Relaxed surfaces of Co4FeAl (P3m1)

Miller indices refer to the conventional cell with roughly a = 4.0 Å, c = 4.9 Å. A slab's termination, or an adsorbate's site, needn't be the most stable one. Unless it was free, the lattice is the bulk crystal's, which may come from another functional.

A (11-20) slab (6 Al, 24 Co and 6 Fe atoms, net moment 58.1 μB), relaxed in r2SCAN:
36
Lattice="4.9024 0 0 0 6.9421 0 0 0 24.16" pbc="T T F"
Al 2.461 0.008 6.961
Co 1.578 2.333 7.108
Fe 0.843 4.638 7.097
Co 3.297 4.598 7.148
Co 0.002 0.03 7.174
Co 4.038 2.304 7.161
Co 4.063 5.791 9.038
Co 3.307 1.134 9.104
Fe 0.858 1.163 9.062
Al 2.445 3.455 9.084
Co 4.898 3.484 9.095
Co 1.611 5.786 9.063
Co 1.599 2.31 11.082
Co 4.069 2.308 11.081
Fe 0.855 4.633 11.073
Co 3.319 4.629 11.075
Al 2.44 6.935 11.085
Co 4.89 6.939 11.086
Fe 0.855 1.162 13.087
Co 3.319 1.158 13.085
Al 2.44 3.464 13.075
Co 4.89 3.468 13.074
Co 1.599 5.781 13.078
Co 4.069 5.779 13.079
Co 4.898 0.013 15.065
Co 1.611 2.315 15.097
Co 4.063 2.32 15.122
Fe 0.858 4.634 15.098
Co 3.307 4.605 15.056
Al 2.445 6.926 15.076
Co 3.297 1.127 17.012
Co 0.002 3.501 16.986
Co 4.038 5.775 17
Fe 0.843 1.167 17.063
Co 1.578 5.804 17.052
Al 2.461 3.479 17.199

A (01-12) slab (6 Al, 24 Co and 6 Fe atoms, net moment 58.3 μB), relaxed in r2SCAN with the first 12 atoms held:
36
Lattice="4.008 0 0 0 8.4986 0 0 0 24.2079" pbc="T T F"
Co 2.004 0.024 11.075
Co 0 1.411 11.115
Co 2.004 2.829 11.114
Fe 0 4.268 11.081
Co 2.004 5.649 11.131
Al 0 7.08 11.111
Al 2.004 1.417 13.113
Co 0 2.859 13.077
Co 2.004 4.247 13.117
Co 0 5.664 13.116
Fe 2.004 7.104 13.083
Co 0 8.485 13.133
Al 0 1.448 6.985
Co 2.004 2.911 7.133
Fe 0 7.08 7.086
Co 0 4.239 7.216
Co 2.004 5.651 7.172
Co 2.004 8.454 7.183
Fe 2.004 1.446 9.041
Co 0 2.783 9.149
Al 2.004 4.238 9.123
Co 0 5.715 9.087
Co 2.004 7.074 9.087
Co 0 8.497 9.091
Fe 0 1.434 15.101
Co 2.004 2.836 15.114
Al 0 4.245 15.122
Co 2.004 5.704 15.092
Co 2.004 8.455 15.102
Co 0 7.082 15.165
Co 0 0.086 17.018
Co 2.004 1.399 17.023
Co 0 2.775 17.085
Fe 2.004 4.239 17.059
Co 0 5.67 17.06
Al 2.004 7.111 17.251

A (0001) slab (3 Al, 12 Co and 3 Fe atoms, net moment 29.4 μB), relaxed in r2SCAN with the first 6 atoms held:
18
Lattice="4.008 0 0 -2.004 3.471 0 0 0 27.9857" pbc="T T F"
Co 0 2.314 11.972
Co 2.004 1.157 12.74
Co 0 0 13.559
Fe 0 2.314 14.416
Co 2.004 1.157 15.171
Al 0 0 16.013
Co 0 2.314 7.201
Co 2.004 1.157 7.909
Co 0 0 8.507
Fe 0 2.314 9.511
Co 2.004 1.157 10.299
Al 0 0 11.08
Co 0 2.314 16.919
Co 2.004 1.157 17.638
Co 0 0 18.442
Fe 0 2.314 19.496
Co 2.004 1.157 19.938
Al 0 0 20.842

A (10-10) slab (3 Al, 12 Co and 3 Fe atoms, net moment 29.3 μB), relaxed in r2SCAN with the first 6 atoms held:
18
Lattice="4.008 0 0 0 4.9024 0 0 0 23.3961" pbc="T T F"
Fe 0 0.846 10.541
Co 0 3.305 10.541
Co 2.004 1.601 11.698
Co 2.004 4.072 11.698
Al 0 2.443 12.855
Co 0 4.891 12.855
Fe 2.004 0.719 7.181
Co 2.004 3.225 7.206
Co 0 4.034 8.144
Co 0 1.571 8.175
Al 2.004 2.421 9.42
Co 2.004 4.876 9.402
Fe 2.004 0.865 13.99
Co 2.004 3.326 13.966
Co 0 1.575 15.179
Co 0 4.027 15.232
Co 2.004 0.028 16.142
Al 2.004 2.5 16.258
